Relaxed structures from a DFT study of these cases:
- tricarbonyl(trimethylenemethane)ruthenium adsorbed on a full inhibitor layer of butyltrihydroxysilane (bound by Si(nBu)(OH)3 → SiC4H11O3* + ½ H2; 5.6 per nm²) on bare TiN(100)
- the reaction [C4H11O3Si]* + Ru(tmm)(CO)3 → [C4H11O3Si]Ru(tmm)(CO)2* + CO (Ru(tmm)(CO)3 = tricarbonyl(trimethylenemethane)ruthenium) at a full inhibitor layer of butyltrihydroxysilane (bound by Si(nBu)(OH)3 → SiC4H11O3* + ½ H2; 5.6 per nm²) on bare TiN(100)
- the reaction Ru(tmm)(CO)3 → Ru(tmm)(CO)2* + CO* (Ru(tmm)(CO)3 = tricarbonyl(trimethylenemethane)ruthenium) at a full inhibitor layer of butyltrihydroxysilane (bound by Si(nBu)(OH)3 → SiC4H11O3* + ½ H2; 5.6 per nm²) on bare TiN(100)
- tricarbonyl(trimethylenemethane)ruthenium adsorbed on a full inhibitor layer of butyltrihydroxysilane (bound by Si(nBu)(OH)3 → SiC4H11O3* + ½ H2; 5.6 per nm²), less one molecule per cell, on bare TiN(100)
- the reaction [C4H11O3Si]* + Ru(tmm)(CO)3 → [C4H11O3Si]Ru(tmm)(CO)2* + CO (Ru(tmm)(CO)3 = tricarbonyl(trimethylenemethane)ruthenium) at a full inhibitor layer of butyltrihydroxysilane (bound by Si(nBu)(OH)3 → SiC4H11O3* + ½ H2; 5.6 per nm²), less one molecule per cell, on bare TiN(100)
- the reaction Ru(tmm)(CO)3 → Ru(tmm)(CO)2* + CO* (Ru(tmm)(CO)3 = tricarbonyl(trimethylenemethane)ruthenium) at a full inhibitor layer of butyltrihydroxysilane (bound by Si(nBu)(OH)3 → SiC4H11O3* + ½ H2; 5.6 per nm²), less one molecule per cell, on bare TiN(100)

They can include metastable forms and reference structures, such as a clean host or a free molecule. Learned potentials proposed many of the starting structures, and made any amorphous part.

A slab (C43H105N80O30RuSi9Ti80), relaxed in r2SCAN+rVV10 with the first 80 atoms held:
348
Lattice="13.3585 0 0 0 13.3585 0 0 0 32.5" pbc="T T F"
N 0 0 6
N 6.679 0 6
Ti 4.676 0.668 6
Ti 11.355 0.668 6
N 2.672 1.336 6
N 9.351 1.336 6
Ti 0.668 2.004 6
Ti 7.347 2.004 6
N 5.343 2.672 6
N 12.023 2.672 6
Ti 3.34 3.34 6
Ti 10.019 3.34 6
N 1.336 4.008 6
N 8.015 4.008 6
Ti 6.011 4.676 6
Ti 12.691 4.676 6
N 4.008 5.343 6
N 10.687 5.343 6
Ti 2.004 6.011 6
Ti 8.683 6.011 6
N 0 6.679 6
N 6.679 6.679 6
Ti 4.676 7.347 6
Ti 11.355 7.347 6
N 2.672 8.015 6
N 9.351 8.015 6
Ti 0.668 8.683 6
Ti 7.347 8.683 6
N 5.343 9.351 6
N 12.023 9.351 6
Ti 3.34 10.019 6
Ti 10.019 10.019 6
N 1.336 10.687 6
N 8.015 10.687 6
Ti 6.011 11.355 6
Ti 12.691 11.355 6
N 4.008 12.023 6
N 10.687 12.023 6
Ti 2.004 12.691 6
Ti 8.683 12.691 6
Ti 0 0 8.112
Ti 6.679 0 8.112
N 4.676 0.668 8.112
N 11.355 0.668 8.112
Ti 2.672 1.336 8.112
Ti 9.351 1.336 8.112
N 0.668 2.004 8.112
N 7.347 2.004 8.112
Ti 5.343 2.672 8.112
Ti 12.023 2.672 8.112
N 3.34 3.34 8.112
N 10.019 3.34 8.112
Ti 1.336 4.008 8.112
Ti 8.015 4.008 8.112
N 6.011 4.676 8.112
N 12.691 4.676 8.112
Ti 4.008 5.343 8.112
Ti 10.687 5.343 8.112
N 2.004 6.011 8.112
N 8.683 6.011 8.112
Ti 0 6.679 8.112
Ti 6.679 6.679 8.112
N 4.676 7.347 8.112
N 11.355 7.347 8.112
Ti 2.672 8.015 8.112
Ti 9.351 8.015 8.112
N 0.668 8.683 8.112
N 7.347 8.683 8.112
Ti 5.343 9.351 8.112
Ti 12.023 9.351 8.112
N 3.34 10.019 8.112
N 10.019 10.019 8.112
Ti 1.336 10.687 8.112
Ti 8.015 10.687 8.112
N 6.011 11.355 8.112
N 12.691 11.355 8.112
Ti 4.008 12.023 8.112
Ti 10.687 12.023 8.112
N 2.004 12.691 8.112
N 8.683 12.691 8.112
N 0.005 0.001 10.237
Ti 11.367 0.687 10.208
N 9.351 1.334 10.23
Ti 0.673 2.006 10.245
Ti 7.346 2.006 10.226
Ti 3.341 3.339 10.232
Ti 10.012 3.34 10.236
Ti 6.01 4.682 10.242
Ti 12.693 4.661 10.228
N 10.69 5.338 10.243
Ti 1.998 6.015 10.244
Ti 8.685 6.007 10.217
N 6.678 6.679 10.248
Ti 4.67 7.346 10.22
Ti 11.37 7.339 10.221
N 2.67 8.019 10.25
N 9.357 8.006 10.235
Ti 0.669 8.679 10.226
Ti 7.339 8.68 10.212
N 12.026 9.35 10.234
Ti 3.326 10.031 10.239
Ti 10.016 9.997 10.208
Ti 12.72 11.349 10.226
Ti 6.012 11.357 10.224
N 10.686 12.02 10.23
Ti 2.013 12.697 10.229
Ti 8.654 12.698 10.221
N 6.676 0.003 10.264
Ti 4.685 0.677 10.25
N 2.677 1.338 10.274
N 5.345 2.678 10.254
N 12.022 2.672 10.268
N 1.338 4.008 10.25
N 8.013 4.009 10.265
N 4.005 5.346 10.269
N 0.002 6.674 10.268
N 5.334 9.356 10.252
N 1.34 10.689 10.269
N 8.015 10.683 10.254
N 4.012 12.03 10.254
N 7.347 8.682 12.24
Ti 10.676 12.015 12.194
Ti 13.355 -0.001 12.309
N 11.35 0.634 12.281
N 4.686 0.69 12.347
Ti 9.353 1.322 12.286
N 0.66 2.009 12.34
N 7.36 1.999 12.288
Ti 5.347 2.684 12.342
N 3.347 3.334 12.294
N 10.004 3.336 12.333
Ti 1.33 4.007 12.335
N 6.008 4.71 12.333
N 12.692 4.651 12.294
Ti 10.685 5.324 12.322
N 1.99 6.027 12.33
N 8.689 6.006 12.285
Ti 6.692 6.715 12.326
N 4.678 7.35 12.287
N 11.356 7.346 12.306
Ti 2.66 8.026 12.334
Ti 9.405 8.008 12.344
N 0.667 8.677 12.299
Ti 12.021 9.36 12.306
N 3.322 10.043 12.328
N 10.022 10.033 12.305
Ti 8.011 10.65 12.31
N 6.034 11.347 12.287
N 12.667 11.365 12.323
Ti 4.032 12.045 12.342
N 2.013 12.683 12.297
N 8.698 12.665 12.331
Ti 6.725 0 12.447
Ti 2.675 1.336 12.444
Ti 12.006 2.647 12.429
Ti 8.019 4.023 12.422
Ti 4.014 5.364 12.43
Ti 13.347 6.68 12.431
Ti 5.301 9.359 12.387
Ti 1.326 10.703 12.425
O 9.349 8.062 14.295
O 5.186 9.393 14.345
O 0.149 0.047 14.427
O 6.761 0.004 14.397
O 2.537 1.214 14.418
O 11.781 2.427 14.399
O 7.882 3.991 14.396
O 1.513 4.086 14.44
O 3.856 5.331 14.393
O 10.837 5.348 14.429
O 13.178 6.589 14.409
O 6.885 7.187 14.434
O 2.863 8.136 14.444
O 12.108 9.388 14.42
O 1.084 10.684 14.437
O 4.372 12.133 14.442
O 9.442 1.166 14.452
O 5.492 2.896 14.466
O 7.625 9.938 14.648
H 6.633 10.027 14.645
H 8.581 0.823 14.765
H 10.456 4.567 14.942
H 12.939 12.753 14.91
H 5.157 2.098 15.003
H 1.106 3.322 14.975
H 2.463 7.379 14.996
Si 7.947 8.337 15.023
H 11.732 8.605 14.957
H 3.888 11.43 14.996
H 6.61 6.443 15.056
H 12.981 2.323 15.243
H 8.978 3.678 15.215
H 5.078 5.327 15.214
H 10.319 7.704 15.241
H 2.31 10.5 15.245
H 3.779 1.011 15.258
Si 2.616 4.929 15.346
H 0.984 6.426 15.252
Si 3.971 9.004 15.319
Si 13.188 10.235 15.33
Si 5.506 12.973 15.325
Si 1.273 0.855 15.353
Si 10.536 2.067 15.36
Si 6.599 3.758 15.355
Si 11.929 6.185 15.356
O 5.949 5.215 15.74
O 4.657 0.958 15.773
O 0.496 2.243 15.776
O 9.819 3.466 15.784
O 1.849 6.313 15.799
O 11.162 7.555 15.826
O 3.185 10.384 15.763
H 11.338 11.444 15.765
O 12.289 11.592 15.756
H 11.506 0.217 16.635
H 7.462 1.867 16.608
H 3.424 3.003 16.598
H 12.633 4.222 16.634
H 0.682 8.359 16.602
H 6.382 11.068 16.561
H 2.163 12.319 16.599
H 4.957 7.197 16.665
C 8.114 8.061 16.847
C 11.08 1.191 16.892
C 7.089 2.858 16.906
C 3.134 4.024 16.875
C 12.384 5.258 16.888
C 4.54 8.186 16.88
C 0.352 9.368 16.877
C 6.065 12.076 16.851
C 1.81 13.316 16.881
H 8.734 7.16 16.961
H 2.717 0.484 17.206
H 4.064 4.503 17.203
H 5.396 8.8 17.194
H 9.74 9.445 17.215
H 1.268 9.877 17.2
H 6.997 12.576 17.157
H 11.932 1.773 17.267
H 7.975 3.389 17.273
H 13.317 5.69 17.267
H 7.153 7.797 17.293
H 8.151 10.126 17.495
H 10.374 4.9 17.632
C 8.747 9.216 17.623
H 9.196 0.451 17.693
H 5.22 2.149 17.755
H 1.21 3.53 17.751
H 2.679 7.525 17.776
H 11.82 8.793 17.781
H 4.204 11.46 17.765
H 13.3 12.687 17.797
C 10.063 1.039 18.023
C 11.328 5.291 18
C 5.111 12.004 18.046
C 6.111 2.694 18.073
C 2.154 3.989 18.054
C 3.564 8.104 18.056
C 12.75 9.292 18.069
C 0.858 13.216 18.075
H 9.67 2.024 18.295
H 11.143 6.33 18.297
H 3.207 9.111 18.304
H 4.786 13.014 18.321
H 0.549 0.862 18.387
H 5.772 3.68 18.407
H 1.914 5.015 18.362
H 12.483 10.307 18.391
H 7.139 0.994 18.875
H 2.991 2.214 18.921
H 12.015 3.466 18.899
H 0.329 7.543 18.875
H 1.834 11.502 18.922
O 7.437 5.609 19.046
H 6.132 10.347 18.956
H 10.992 12.72 18.987
H 4.54 6.466 19.05
C 8.874 8.911 19.11
C 6.76 1.956 19.239
C 2.717 3.225 19.247
C 11.76 4.484 19.219
H 9.523 8.035 19.238
C 0.033 8.539 19.23
C 10.677 0.378 19.253
C 4.201 7.481 19.295
C 5.75 11.332 19.257
C 1.51 12.498 19.252
H 11.596 0.915 19.516
H 7.887 8.61 19.483
H 0.965 9.045 19.504
H 2.427 13.031 19.53
H 7.645 2.513 19.572
H 3.651 3.698 19.57
H 12.685 4.91 19.624
H 5.106 8.045 19.558
H 10.384 10.397 19.556
H 6.627 11.915 19.566
H 8.729 10.951 19.801
H 9.781 3.955 19.918
C 9.396 10.094 19.91
H 4.95 1.146 20.117
H 0.819 2.655 20.128
H 3.922 10.583 20.149
C 7.273 5.626 20.178
H 11.579 7.873 20.219
H 13.046 11.822 20.217
H 8.805 13.203 20.218
C 10.692 4.428 20.299
H 2.378 6.824 20.272
C 5.831 1.718 20.419
C 1.753 3.141 20.421
C 4.798 11.172 20.434
C 9.748 0.342 20.457
C 3.256 7.44 20.487
C 12.507 8.399 20.459
C 0.602 12.367 20.466
H 10.419 5.431 20.637
H 2.9 8.442 20.739
H 9.508 1.352 20.796
H 5.474 2.66 20.839
H 1.503 4.137 20.796
H 4.442 12.142 20.788
H 0.306 13.349 20.843
H 12.239 9.375 20.87
H 9.481 9.872 20.976
H 6.334 1.165 21.216
H 11.022 3.858 21.171
H 13.013 7.834 21.246
H 2.183 2.576 21.251
H 5.281 10.668 21.275
H 1.098 11.832 21.28
H 10.202 13.166 21.294
H 3.741 7.029 21.372
H 6.866 8.463 21.433
H 9.161 7.579 21.62
Ru 7.079 5.683 22.083
C 5.301 4.995 22.216
C 6.595 7.867 22.296
C 7.943 4.013 22.423
O 4.239 4.59 22.35
C 8.843 7.009 22.484
O 8.473 3.028 22.663
H 5.618 8.062 22.72
H 9.628 6.528 23.055
C 7.634 7.383 23.15
C 7.204 6.481 24.174
H 6.24 6.644 24.64
H 7.952 5.991 24.784

A slab (C43H105N80O30RuSi9Ti80), relaxed in r2SCAN+rVV10 with the first 80 atoms held:
348
Lattice="13.3585 0 0 0 13.3585 0 0 0 32.5" pbc="T T F"
N 0 0 6
N 6.679 0 6
Ti 4.676 0.668 6
Ti 11.355 0.668 6
N 2.672 1.336 6
N 9.351 1.336 6
Ti 0.668 2.004 6
Ti 7.347 2.004 6
N 5.343 2.672 6
N 12.023 2.672 6
Ti 3.34 3.34 6
Ti 10.019 3.34 6
N 1.336 4.008 6
N 8.015 4.008 6
Ti 6.011 4.676 6
Ti 12.691 4.676 6
N 4.008 5.343 6
N 10.687 5.343 6
Ti 2.004 6.011 6
Ti 8.683 6.011 6
N 0 6.679 6
N 6.679 6.679 6
Ti 4.676 7.347 6
Ti 11.355 7.347 6
N 2.672 8.015 6
N 9.351 8.015 6
Ti 0.668 8.683 6
Ti 7.347 8.683 6
N 5.343 9.351 6
N 12.023 9.351 6
Ti 3.34 10.019 6
Ti 10.019 10.019 6
N 1.336 10.687 6
N 8.015 10.687 6
Ti 6.011 11.355 6
Ti 12.691 11.355 6
N 4.008 12.023 6
N 10.687 12.023 6
Ti 2.004 12.691 6
Ti 8.683 12.691 6
Ti 0 0 8.112
Ti 6.679 0 8.112
N 4.676 0.668 8.112
N 11.355 0.668 8.112
Ti 2.672 1.336 8.112
Ti 9.351 1.336 8.112
N 0.668 2.004 8.112
N 7.347 2.004 8.112
Ti 5.343 2.672 8.112
Ti 12.023 2.672 8.112
N 3.34 3.34 8.112
N 10.019 3.34 8.112
Ti 1.336 4.008 8.112
Ti 8.015 4.008 8.112
N 6.011 4.676 8.112
N 12.691 4.676 8.112
Ti 4.008 5.343 8.112
Ti 10.687 5.343 8.112
N 2.004 6.011 8.112
N 8.683 6.011 8.112
Ti 0 6.679 8.112
Ti 6.679 6.679 8.112
N 4.676 7.347 8.112
N 11.355 7.347 8.112
Ti 2.672 8.015 8.112
Ti 9.351 8.015 8.112
N 0.668 8.683 8.112
N 7.347 8.683 8.112
Ti 5.343 9.351 8.112
Ti 12.023 9.351 8.112
N 3.34 10.019 8.112
N 10.019 10.019 8.112
Ti 1.336 10.687 8.112
Ti 8.015 10.687 8.112
N 6.011 11.355 8.112
N 12.691 11.355 8.112
Ti 4.008 12.023 8.112
Ti 10.687 12.023 8.112
N 2.004 12.691 8.112
N 8.683 12.691 8.112
N 0.005 0.001 10.237
Ti 4.684 0.676 10.25
Ti 11.367 0.688 10.207
N 9.35 1.334 10.222
Ti 0.672 2.006 10.246
Ti 7.344 2.009 10.222
Ti 3.341 3.34 10.234
Ti 10.015 3.342 10.234
Ti 6.009 4.682 10.242
Ti 12.693 4.66 10.232
N 10.691 5.338 10.246
Ti 1.999 6.013 10.245
Ti 8.686 6.008 10.218
Ti 4.67 7.346 10.222
Ti 11.371 7.337 10.222
N 9.357 8.006 10.236
Ti 0.67 8.678 10.226
Ti 7.339 8.679 10.212
N 12.026 9.349 10.234
Ti 3.326 10.031 10.238
Ti 10.016 9.996 10.208
Ti 12.72 11.348 10.225
Ti 6.011 11.356 10.224
N 10.686 12.02 10.229
Ti 2.012 12.699 10.229
Ti 8.653 12.696 10.219
N 6.675 0.003 10.262
N 2.676 1.339 10.275
N 5.344 2.678 10.255
N 12.022 2.672 10.272
N 1.338 4.007 10.253
N 8.014 4.011 10.264
N 4.005 5.346 10.27
N 0.003 6.673 10.269
N 6.679 6.679 10.25
N 2.67 8.018 10.251
N 5.333 9.355 10.252
N 1.34 10.689 10.267
N 8.015 10.682 10.254
N 4.011 12.03 10.254
N 7.347 8.68 12.239
Ti 10.675 12.016 12.193
Ti 13.356 -0.001 12.31
N 11.347 0.632 12.279
N 4.684 0.691 12.349
Ti 9.345 1.327 12.272
N 0.657 2.009 12.342
N 7.357 2.002 12.279
Ti 5.351 2.685 12.345
N 3.347 3.334 12.295
N 10.006 3.337 12.33
Ti 1.328 4.006 12.34
N 12.693 4.649 12.299
N 6.011 4.71 12.334
Ti 10.69 5.323 12.329
N 1.992 6.025 12.333
N 8.691 6.007 12.288
Ti 6.692 6.716 12.33
N 4.679 7.349 12.29
N 11.358 7.346 12.31
Ti 2.661 8.024 12.337
Ti 9.405 8.006 12.345
N 0.668 8.677 12.299
Ti 12.021 9.361 12.308
N 3.321 10.043 12.328
N 10.022 10.034 12.305
Ti 8.011 10.65 12.314
N 6.033 11.348 12.286
N 12.667 11.366 12.319
Ti 4.031 12.047 12.343
N 2.014 12.685 12.297
N 8.696 12.665 12.327
Ti 2.675 1.338 12.449
Ti 12.001 2.639 12.438
Ti 8.022 4.027 12.423
Ti 4.015 5.362 12.435
Ti 13.35 6.682 12.436
Ti 5.3 9.36 12.388
Ti 1.328 10.702 12.423
Ti 6.721 13.356 12.441
O 9.346 8.068 14.295
O 5.188 9.395 14.346
O 6.761 0.007 14.394
O 0.153 0.05 14.421
O 2.525 1.232 14.424
O 9.366 1.222 14.39
O 11.756 2.383 14.417
O 7.9 4 14.396
O 3.865 5.314 14.395
O 10.863 5.338 14.439
O 13.193 6.589 14.413
O 6.887 7.198 14.449
O 2.866 8.132 14.446
O 12.111 9.395 14.414
O 1.088 10.689 14.431
O 4.37 12.138 14.441
O 5.517 2.891 14.468
O 1.515 4.073 14.453
H 6.635 10.046 14.628
O 7.627 9.956 14.621
H 8.524 0.828 14.701
H 12.93 12.765 14.903
H 5.169 2.098 15.006
H 1.087 3.326 14.99
H 10.491 4.552 14.956
H 2.475 7.368 14.997
Si 7.948 8.359 15.023
H 11.736 8.609 14.955
H 3.888 11.431 14.994
H 6.623 6.452 15.071
H 9.002 3.701 15.228
H 5.096 5.314 15.225
H 10.321 7.71 15.225
H 2.311 10.503 15.239
H 3.775 1.022 15.26
Si 10.482 2.038 15.345
H 12.947 2.307 15.275
H 1.002 6.414 15.254
Si 3.973 9.004 15.32
Si 13.189 10.245 15.321
Si 5.503 12.978 15.323
Si 1.262 0.864 15.359
Si 6.623 3.752 15.358
Si 2.629 4.912 15.354
Si 11.944 6.192 15.363
O 12.304 11.609 15.742
O 4.656 0.966 15.769
O 0.463 2.233 15.805
O 9.842 3.471 15.791
O 5.965 5.203 15.75
O 1.866 6.3 15.801
O 11.17 7.569 15.805
O 3.186 10.386 15.757
H 11.359 11.469 15.855
H 7.544 1.867 16.583
H 3.475 2.996 16.601
H 0.665 8.369 16.618
H 6.366 11.07 16.56
H 2.196 12.341 16.598
H 11.603 0.302 16.676
H 4.962 7.2 16.665
C 10.75 0.967 16.835
H 12.663 4.283 16.754
H 9.869 0.306 16.877
C 7.152 2.847 16.897
C 3.163 4.009 16.88
C 12.408 5.332 16.935
C 8.127 8.145 16.856
C 4.532 8.184 16.881
C 0.349 9.388 16.874
C 6.056 12.08 16.851
C 1.81 13.326 16.88
H 8.74 7.244 17.003
H 9.771 9.527 17.137
H 2.698 0.521 17.218
H 8.033 3.396 17.249
H 4.083 4.507 17.211
H 5.378 8.804 17.212
H 1.272 9.893 17.185
H 6.99 12.574 17.16
H 13.34 5.8 17.273
H 7.168 7.912 17.324
H 8.192 10.24 17.397
C 8.78 9.333 17.567
H 2.654 7.52 17.738
H 5.335 2.072 17.801
H 1.253 3.462 17.754
H 10.473 4.864 17.792
H 11.828 8.826 17.803
H 4.189 11.469 17.754
H 13.326 12.614 17.779
C 3.54 8.084 18.042
C 5.096 12.01 18.041
C 6.218 2.647 18.09
C 2.184 3.95 18.058
C 11.363 5.448 18.052
H 11.03 6.489 18.139
C 12.749 9.354 18.067
C 0.851 13.193 18.065
C 10.898 1.663 18.189
H 11.871 2.166 18.231
H 10.142 2.449 18.298
H 3.188 9.088 18.309
H 12.463 10.378 18.34
H 4.772 13.021 18.315
H 0.488 0.825 18.365
H 5.855 3.619 18.44
H 1.912 4.968 18.364
H 7.326 0.977 18.863
H 3.087 2.207 18.93
H 1.905 11.537 18.928
H 4.49 6.415 19.008
H 0.37 7.673 18.955
H 6.108 10.35 18.956
O 7.469 5.671 19.053
C 8.923 9.112 19.068
C 6.933 1.933 19.234
H 9.577 8.248 19.241
H 11.51 13.234 19.207
H 9.791 0.197 19.292
C 10.777 0.676 19.345
C 2.765 3.205 19.255
H 12.314 3.983 19.313
C 4.153 7.425 19.274
C 0.043 8.672 19.265
C 5.724 11.334 19.256
C 1.53 12.516 19.252
C 11.894 4.989 19.405
H 10.427 10.636 19.404
H 7.813 2.52 19.531
H 7.941 8.831 19.471
H 0.957 9.217 19.526
H 2.418 13.097 19.529
H 3.673 3.716 19.595
H 5.057 7.976 19.566
H 6.598 11.915 19.574
H 12.728 5.636 19.703
H 8.773 11.186 19.659
C 9.451 10.34 19.795
H 0.885 2.535 20.097
H 3.898 10.566 20.138
H 5.17 1.087 20.172
H 9.992 4.337 20.198
C 7.293 5.713 20.183
H 2.3 6.771 20.192
H 13.106 11.748 20.222
H 11.591 8.008 20.255
C 6.044 1.685 20.444
C 1.784 3.075 20.41
C 3.186 7.358 20.447
C 4.761 11.173 20.424
C 10.814 5.004 20.474
C 12.506 8.559 20.489
C 0.629 12.347 20.465
H 10.391 6.004 20.591
C 10.959 1.319 20.711
H 2.847 8.357 20.733
H 11.925 1.828 20.782
H 1.468 4.057 20.772
H 4.385 12.142 20.76
H 0.278 13.314 20.833
H 10.183 2.062 20.903
H 5.674 2.626 20.857
H 12.214 9.543 20.862
H 9.562 10.169 20.868
H 6.579 1.158 21.237
H 2.223 2.536 21.253
H 3.645 6.9 21.323
H 13.011 8.03 21.301
H 5.242 10.69 21.278
H 1.152 11.847 21.284
H 11.191 4.681 21.448
H 6.681 8.549 21.351
H 10.913 0.578 21.512
H 9.016 7.84 21.617
Ru 7.063 5.811 22.083
C 5.336 5.002 22.201
C 6.426 7.96 22.224
O 4.303 4.524 22.33
C 8.032 4.212 22.483
C 8.72 7.268 22.487
H 5.425 8.098 22.615
O 8.616 3.268 22.759
H 9.524 6.857 23.085
C 7.473 7.572 23.117
C 7.081 6.668 24.153
H 6.097 6.773 24.591
H 7.846 6.246 24.793
